Relaxed point defects in SrSnP2O8 (C2/c)

Each is one defect in a periodic cell, named by the atoms that it adds and removes. Nearby atoms may have rearranged, and its site needn't be the most stable one. Unless it was free, the lattice is the bulk crystal's, which may come from another functional.

O in place of one Sn atom (O65P16Sn7Sr8, charge -3, atomic moments summing to 0.9 μB), loosely relaxed in r2SCAN:
96
Lattice="3.5551 5.2395 -7.317 3.5551 -5.2395 -7.317 -13.194 0 -7.2901" pbc="T T T"
O -4.996 -0.153 -19.438
O -7.418 -1.142 -17.784
O -2.488 0.191 -17.492
O -5.021 -1.188 -16.872
P -6.536 -1.116 -16.545
Sr -0.428 -0.996 -16.462
P -2.672 1.365 -16.49
Sr -8.684 1.684 -16.454
Sr -8.638 -3.57 -16.27
O -4.133 1.434 -16.111
O -6.711 0.314 -15.893
O -6.94 -2.134 -15.543
O 1.744 0.205 -15.35
O -1.686 1.151 -15.365
O -6.566 2.87 -15.272
O -4.18 -2.701 -15.151
Sn 2.913 -1.317 -14.593
Sn -5.454 1.274 -14.61
O -0.741 -1.148 -13.877
O -4.322 -0.324 -13.909
O -9.196 1.457 -13.888
O -9.283 -3.792 -13.824
O 4.186 -0.098 -13.565
O -4.179 2.304 -13.382
O -6.74 -4.04 -13.232
O -6.766 1.118 -13.105
O 1.672 -1.418 -13.026
O -3.789 -2.596 -12.898
P 3.807 1.249 -12.877
P -8.136 -4.021 -12.826
Sr -2.221 0.945 -12.77
P -8.236 1.199 -12.752
Sr -10.467 3.591 -12.812
P -4.41 3.764 -12.812
Sr -10.497 -1.804 -12.739
P 0.176 -1.38 -12.718
P -4.487 -1.288 -12.673
O 2.313 1.191 -12.566
O -5.997 -1.423 -12.456
O -5.913 3.789 -12.486
O -8.598 -0.15 -12.063
O -0.163 -2.727 -12.018
O -0.158 2.517 -12.005
O -8.435 -2.911 -11.713
O -0.052 -0.23 -11.687
O 4.712 1.496 -11.723
O -8.406 2.351 -11.722
O -3.529 3.895 -11.566
O -3.785 -0.58 -11.512
Sn 1.131 -3.933 -10.961
Sn -7.307 -1.402 -10.979
Sn 1.122 1.292 -10.956
Sn -7.255 3.968 -11.045
O -10.8 -1.853 -10.277
O -2.572 -4.114 -10.197
O 2.287 -2.418 -10.198
O -6.217 0.201 -10.165
O -2.492 1.235 -10.204
O 2.271 2.829 -10.242
O -5.904 -2.526 -9.883
O 2.412 0.082 -9.919
O -5.999 2.717 -9.915
O -0.134 -3.836 -9.413
O -8.502 -1.165 -9.42
O -0.081 1.421 -9.355
P 2.066 -1.257 -9.191
P -6.242 1.378 -9.2
P 2.067 3.977 -9.209
P -1.619 -3.885 -9.066
P -10.009 -1.283 -9.091
Sr -4.009 -0.935 -9.107
P -1.575 1.386 -9.045
O 0.564 -1.204 -8.893
O 0.581 4.025 -8.858
O -7.755 1.411 -8.66
O -10.593 0.003 -8.633
O -1.951 -2.531 -8.363
O -1.925 2.707 -8.296
O -1.82 0.208 -8.054
O -5.21 1.18 -8.124
O 3.011 3.747 -8.072
O 2.969 -1.44 -8.018
Sn -0.651 -1.308 -7.311
O 0.475 -2.862 -6.606
O -4.297 -1.188 -6.565
O -7.559 -0.489 -6.537
O 0.528 2.4 -6.54
O 0.64 -0.106 -6.248
O -1.88 -1.423 -5.736
Sr -5.868 0.838 -5.512
P 0.323 1.238 -5.517
P -3.37 -1.381 -5.406
O -1.173 1.201 -5.201
O -3.586 -0.223 -4.394
O 1.262 1.438 -4.374
O -1.156 0.081 -2.598
